Relaxed structures from a DFT study of interstitial H in amorphous In-Zn oxide (In:Zn = 1:1)

They can include metastable forms and reference structures, such as a clean host or a free molecule. Learned potentials proposed many of the starting structures, and made any amorphous part.

A periodic cell (HIn36O90Zn36, charge -1), relaxed in HSE06:
163
Lattice="12.7836 0 0 0 12.7836 0 0 0 12.7836" pbc="T T T"
O 8.149 5.27 0.172
O 5.352 7.071 0.19
O 2.16 3.738 0.336
In 10.35 5.532 0.374
Zn 8.631 0.825 0.48
Zn 5.884 2.503 0.509
In 7.595 7.256 0.485
O 9.718 7.636 0.545
In 4.321 12.293 0.51
O 10.712 0.974 0.554
Zn 0.988 2.233 0.55
Zn 5.453 9.243 0.609
O 12.204 6.363 0.795
Zn 1.52 10.317 0.753
O 7.785 2.596 1.011
O 2.517 6.627 0.992
O 10.747 10.394 1.136
In 11.628 8.371 1.241
Zn 10.744 2.767 1.32
In 8.635 10.476 1.448
In 1.044 5.146 1.505
O 5.372 4.145 1.585
O 7.173 9.04 1.568
In 11.883 12.333 1.55
O 12.547 3.388 1.702
O 2.787 11.388 1.812
O 0.746 0.843 2.001
O 4.159 8.758 1.952
O 8.565 12.476 1.97
O 3.878 1.257 2.066
O 9.85 4.293 2.096
In 7.694 4.403 2.144
O 5.618 11.655 2.117
Zn 5.035 6.853 2.211
O 0.637 9.235 2.157
O 7.005 6.508 2.54
In 2.335 7.913 2.699
In 3.899 3.242 2.757
H 11.386 5.421 3.111
In 2.394 0.211 3.163
O 2.021 3.838 3.177
In 4.3 10.423 3.204
O 1.013 6.434 3.318
In 5.705 0.518 3.367
In 0.259 2.429 3.537
Zn 7.16 8.273 3.513
O 11.085 8.449 3.522
O 11.507 11.751 3.496
Zn 12.316 9.991 3.706
O 8.672 10.221 3.707
O 10.935 1.913 3.836
O 3.971 6.743 3.843
In 9.424 12.3 3.774
O 5.432 2.46 3.982
O 8.202 4.054 4.153
In 10.32 3.935 4.265
In 11.808 6.663 4.272
O 2.894 9.268 4.378
O 5.741 9.378 4.412
O 4.048 12.269 4.371
O 7.311 12.692 4.561
O 1.376 1.114 4.752
Zn 9.698 8.939 4.811
Zn 7.062 10.727 4.829
In 1.486 5.168 4.913
O 12.553 3.945 4.99
Zn 6.728 3.257 5.144
Zn 8.099 5.842 5.201
Zn 4.427 5.552 5.255
O 10.119 5.848 5.323
O 8.05 7.871 5.322
Zn 4.397 8.209 5.265
O 6.226 5.157 5.517
Zn 1.907 10.231 5.646
Zn 10.953 1.232 5.701
O 3.12 4.287 5.697
O 12.766 9.961 5.652
O 9.78 12.444 5.77
O 0.277 6.674 5.952
Zn 11.277 11.155 6.316
Zn 4.091 12.66 6.273
O 10.358 2.95 6.42
O 2.341 11.792 6.647
In 7.846 0.107 6.672
O 7.223 2.23 6.719
O 10.181 9.524 6.728
O 7.422 10.764 6.737
In 1.309 0.853 6.889
Zn 12.094 3.739 6.913
O 4.713 7.122 6.907
Zn 0.4 8.36 6.852
O 12.075 0.135 6.991
Zn 10.021 5.987 7.234
O 5.763 12.745 7.197
O 8.253 5.013 7.277
In 8.081 8.889 7.256
O 3.456 1.51 7.368
O 2.246 8.964 7.414
In 6.213 5.578 7.547
O 0.884 2.839 7.589
Zn 5.534 1.897 7.692
In 2.867 3.639 7.663
In 8.818 3.031 7.836
O 2.258 5.659 8.021
O 4.997 3.932 8.053
O 9.136 0.904 8.242
O 11.476 5.111 8.213
O 9.173 7.401 8.301
Zn 2.342 10.757 8.27
In 3.259 7.438 8.442
Zn 6.012 11.144 8.367
Zn 10.64 8.724 8.539
Zn 11.142 0.668 8.594
O 12.449 8.069 8.722
O 6.766 9.29 8.897
In 0.459 6.026 8.951
O 1.418 0.54 9.132
O 4.091 11.372 9.06
In 3.488 0.738 9.536
O 6.537 6.029 9.51
O 11.436 2.279 9.611
Zn 8.498 5.98 9.64
O 5.366 1.644 9.673
Zn 0.695 2.457 9.662
O 8.869 3.93 9.743
O 2.871 2.959 9.829
O 7.252 11.916 9.817
O 1.349 10.611 9.918
Zn 8.978 0.109 10.035
In 4.875 3.741 10.111
Zn 6.102 7.804 10.084
O 9.877 9.583 10.136
In 11.009 4.265 10.191
O 4.205 8.276 10.172
O 1.76 7.142 10.26
O 0.377 4.458 10.361
O 10.927 12.459 10.438
In 0.64 8.816 10.602
In 7.817 10.084 10.643
In 3.62 10.346 10.833
Zn 6.486 0.588 10.895
O 10.126 6.099 10.878
In 0.972 12.426 11.009
O 3.825 5.284 11.215
Zn 2.119 4.217 11.287
Zn 10.023 7.958 11.313
O 8.332 1.335 11.395
O 7.589 8.145 11.364
Zn 11.246 1.488 11.484
O 3.053 12.426 11.479
O 0.45 1.567 11.607
O 6.163 3.726 11.673
In 10.828 10.778 11.749
In 8.272 3.438 11.753
In 3.213 7.233 11.916
O 11.832 8.855 11.862
O 10.436 3.561 12.147
O 2.304 9.222 12.104
O 5.187 10.595 12.138
O 8.748 11.086 12.207
O 5.615 0.842 12.541
O 0.082 11.453 12.631
Zn 5.174 5.142 12.664

A periodic cell (HIn36O90Zn36, charge -1), relaxed in r2SCAN:
163
Lattice="12.7836 0 0 0 12.7836 0 0 0 12.7836" pbc="T T T"
O 5.303 6.967 0.103
O 8.204 5.269 0.201
O 2.175 3.704 0.307
In 10.363 5.557 0.355
Zn 8.664 0.74 0.459
Zn 0.989 2.214 0.547
Zn 5.987 2.464 0.55
In 7.473 7.228 0.465
O 10.739 0.956 0.586
O 9.735 7.67 0.576
In 4.181 12.488 0.576
O 12.251 6.335 0.743
Zn 5.554 9.654 0.803
Zn 1.56 10.296 0.757
In 11.757 8.367 1.003
O 7.905 2.605 1.055
O 2.543 6.611 1.057
O 10.802 10.345 1.124
Zn 10.703 2.78 1.331
In 1.06 5.104 1.486
In 8.714 10.438 1.546
In 11.938 12.278 1.544
O 5.376 4.016 1.597
O 7.209 9.024 1.582
O 12.537 3.36 1.687
O 4.134 8.806 1.857
O 2.753 11.381 1.854
O 0.774 0.83 2.009
O 5.556 11.565 1.992
O 8.529 12.478 2.008
O 3.861 1.23 2.114
Zn 4.883 6.908 2.104
In 7.746 4.444 2.17
O 10.001 4.399 2.206
O 0.598 9.211 2.154
O 6.777 6.41 2.446
H 9.447 7.625 2.392
In 2.252 7.891 2.744
In 3.909 3.228 2.845
In 2.375 0.167 3.245
O 2.005 3.871 3.152
In 4.286 10.38 3.245
In 5.779 0.451 3.331
O 0.745 6.434 3.316
O 9.195 7.492 3.324
In 0.242 2.397 3.516
Zn 7.237 8.055 3.513
O 11.566 11.656 3.494
O 3.854 6.743 3.811
Zn 12.146 9.836 3.784
O 8.826 10.297 3.776
In 9.515 12.407 3.782
O 10.896 1.783 3.861
O 5.445 2.383 4.026
O 8.237 4.074 4.182
In 10.336 3.877 4.323
O 5.811 9.298 4.336
In 11.782 7.173 4.446
O 2.89 9.235 4.401
O 4.107 12.234 4.366
O 7.333 12.626 4.559
O 1.377 1.138 4.783
Zn 9.622 8.833 4.819
Zn 7.156 10.623 4.835
O 12.492 3.95 4.902
In 1.421 5.208 4.895
Zn 6.732 3.272 5.131
Zn 4.416 5.533 5.19
Zn 8.204 5.881 5.168
Zn 4.458 8.176 5.244
O 10.328 5.835 5.272
O 6.226 5.173 5.419
O 3.088 4.282 5.631
O 7.962 7.824 5.577
O 12.781 9.979 5.721
Zn 1.912 10.232 5.655
Zn 11.004 1.199 5.777
O 9.813 12.425 5.812
O 0.348 6.696 6.051
Zn 4.148 12.67 6.262
O 10.4 2.938 6.417
Zn 11.248 11.109 6.366
O 2.4 11.796 6.627
In 7.868 0.09 6.674
O 7.273 2.233 6.679
O 10.183 9.479 6.782
O 7.408 10.751 6.762
In 1.337 0.845 6.917
Zn 12.123 3.765 6.886
O 4.737 7.114 6.874
Zn 0.44 8.412 6.932
O 12.108 0.104 7.038
O 8.317 5.021 7.171
Zn 10.064 6.029 7.205
O 5.787 12.782 7.215
O 3.485 1.517 7.341
In 8.094 8.895 7.404
O 2.299 8.985 7.438
In 6.273 5.622 7.454
O 0.895 2.856 7.564
In 2.908 3.64 7.624
Zn 5.587 1.935 7.671
In 8.843 3.039 7.829
O 5.057 3.942 7.972
O 2.314 5.642 8.026
O 9.165 0.917 8.249
O 11.494 5.111 8.198
Zn 2.418 10.778 8.267
O 9.229 7.35 8.389
In 3.306 7.427 8.437
Zn 6.041 11.156 8.362
Zn 11.162 0.667 8.616
Zn 10.649 8.745 8.624
O 12.463 8.084 8.744
In 0.493 6.027 8.927
O 6.719 9.298 8.973
O 1.468 0.565 9.147
O 4.138 11.422 9.072
In 3.549 0.789 9.518
O 6.527 5.958 9.483
O 11.46 2.279 9.626
O 5.435 1.702 9.667
Zn 0.72 2.465 9.655
O 8.88 3.951 9.736
Zn 8.508 5.971 9.671
O 2.932 2.968 9.796
O 7.259 11.957 9.808
O 1.404 10.633 9.894
Zn 8.99 0.081 10.02
In 4.975 3.842 10.059
Zn 6.124 7.744 10.098
O 9.758 9.633 10.137
In 11.037 4.276 10.191
O 4.243 8.257 10.16
O 0.41 4.441 10.344
O 1.797 7.121 10.276
O 10.945 12.475 10.45
In 0.71 8.829 10.565
In 7.562 10.141 10.842
In 3.756 10.33 10.838
Zn 6.506 0.622 10.892
O 10.154 6.099 10.923
In 0.999 12.405 11.003
O 3.83 5.258 11.215
Zn 2.153 4.194 11.254
O 7.683 8.043 11.326
Zn 9.833 7.976 11.262
O 8.371 1.321 11.405
Zn 11.259 1.494 11.509
O 3.114 12.383 11.524
O 0.474 1.547 11.608
O 6.195 3.701 11.7
O 11.82 8.854 11.731
In 10.773 10.766 11.702
In 8.303 3.428 11.762
In 3.289 7.238 11.941
O 5.557 10.422 11.875
O 2.379 9.242 12.105
O 10.464 3.541 12.164
O 8.727 11.112 12.293
O 5.7 0.794 12.595
O 0.124 11.404 12.622
Zn 5.096 5.032 12.732

A periodic cell (HIn36O90Zn36, charge -1), relaxed in HSE06:
163
Lattice="12.7836 0 0 0 12.7836 0 0 0 12.7836" pbc="T T T"
O 5.298 6.976 0.086
O 8.206 5.276 0.192
O 2.165 3.716 0.318
In 10.365 5.562 0.342
Zn 8.688 0.78 0.492
Zn 6.01 2.483 0.532
In 7.469 7.231 0.452
O 10.752 0.976 0.592
Zn 0.982 2.221 0.559
O 9.745 7.66 0.578
In 4.136 12.523 0.603
Zn 1.562 10.296 0.746
O 12.245 6.329 0.753
Zn 5.567 9.685 0.819
O 2.541 6.627 1.046
In 11.766 8.357 0.993
O 7.911 2.629 1.055
O 10.82 10.328 1.12
Zn 10.73 2.805 1.332
In 1.065 5.115 1.488
In 8.748 10.413 1.523
In 11.925 12.289 1.544
O 5.357 4.021 1.57
O 7.227 9.03 1.56
O 12.556 3.378 1.705
O 4.132 8.825 1.854
O 2.728 11.395 1.872
O 0.753 0.835 2.027
O 5.513 11.592 1.999
O 8.581 12.443 1.993
O 3.811 1.229 2.133
Zn 4.876 6.917 2.086
O 0.611 9.192 2.136
O 10.007 4.421 2.2
In 7.777 4.468 2.16
O 6.771 6.411 2.413
H 9.434 7.582 2.399
In 2.26 7.889 2.741
In 3.908 3.226 2.797
O 2.027 3.871 3.163
In 4.261 10.387 3.242
In 2.344 0.17 3.259
O 0.768 6.429 3.307
O 9.16 7.47 3.323
In 5.735 0.442 3.367
In 0.248 2.413 3.527
Zn 7.234 8.072 3.478
O 11.544 11.655 3.477
O 3.862 6.749 3.805
Zn 12.165 9.841 3.771
O 8.811 10.265 3.769
In 9.488 12.335 3.788
O 10.923 1.841 3.857
O 5.445 2.388 3.985
O 8.243 4.09 4.167
In 10.342 3.894 4.321
O 5.799 9.307 4.316
In 11.808 7.168 4.438
O 2.884 9.242 4.396
O 4.076 12.231 4.376
O 7.31 12.609 4.549
O 1.356 1.131 4.792
Zn 9.614 8.8 4.814
Zn 7.148 10.606 4.849
O 12.505 3.962 4.91
In 1.423 5.206 4.883
Zn 6.736 3.272 5.105
Zn 4.411 5.546 5.205
Zn 8.205 5.887 5.177
Zn 4.459 8.178 5.226
O 10.343 5.839 5.264
O 6.22 5.162 5.434
O 7.959 7.833 5.593
Zn 10.995 1.209 5.747
O 3.07 4.32 5.67
O 0.004 9.978 5.713
Zn 1.919 10.223 5.681
O 9.799 12.445 5.793
O 0.371 6.704 6.019
Zn 4.126 12.663 6.281
O 10.403 2.945 6.423
Zn 11.256 11.118 6.37
In 7.857 0.093 6.659
O 7.261 2.231 6.671
O 2.383 11.799 6.655
O 10.191 9.497 6.798
O 7.427 10.758 6.768
In 1.323 0.843 6.925
Zn 12.131 3.767 6.89
O 4.724 7.102 6.861
Zn 0.443 8.4 6.933
O 12.094 0.119 7.035
O 8.319 5.016 7.175
Zn 10.083 6.013 7.201
O 5.784 12.772 7.211
O 3.479 1.521 7.347
In 8.121 8.904 7.406
In 6.267 5.601 7.456
O 2.297 8.985 7.455
O 0.901 2.845 7.571
In 2.897 3.647 7.637
Zn 5.581 1.927 7.678
In 8.837 3.036 7.81
O 5.045 3.939 8.002
O 2.309 5.644 8.079
O 9.142 0.919 8.244
O 11.517 5.111 8.211
Zn 2.389 10.777 8.301
In 3.308 7.424 8.421
O 9.253 7.353 8.37
Zn 6.058 11.162 8.376
Zn 11.138 0.669 8.619
Zn 10.67 8.738 8.623
O 12.482 8.062 8.749
In 0.497 6.025 8.977
O 6.752 9.306 8.969
O 4.123 11.409 9.088
O 1.477 0.557 9.157
O 6.554 5.99 9.446
In 3.539 0.776 9.5
O 11.468 2.272 9.638
Zn 8.525 5.962 9.637
O 5.408 1.676 9.675
Zn 0.722 2.456 9.663
O 8.895 3.934 9.721
O 2.921 2.958 9.802
O 7.252 11.951 9.837
O 1.298 10.651 9.873
Zn 8.967 0.101 10.032
In 4.942 3.799 10.072
Zn 6.134 7.756 10.083
O 4.239 8.246 10.135
O 9.784 9.614 10.145
In 11.036 4.263 10.189
O 1.785 7.121 10.319
O 0.401 4.435 10.363
O 10.912 12.471 10.455
In 0.72 8.834 10.563
In 7.591 10.129 10.838
Zn 6.486 0.611 10.922
O 10.162 6.087 10.915
In 3.809 10.321 10.851
In 1.02 12.396 11.018
O 3.836 5.25 11.206
Zn 2.153 4.199 11.264
O 7.69 8.041 11.327
Zn 9.832 7.963 11.269
O 8.344 1.328 11.427
Zn 11.277 1.47 11.507
O 3.118 12.346 11.539
O 0.489 1.527 11.618
O 6.212 3.707 11.668
O 11.848 8.861 11.739
In 10.79 10.755 11.694
In 8.313 3.436 11.751
In 3.291 7.238 11.93
O 5.6 10.381 11.86
O 2.407 9.265 12.077
O 10.457 3.553 12.163
O 8.757 11.072 12.284
O 5.639 0.818 12.604
O 0.12 11.422 12.633
Zn 5.123 5.044 12.703
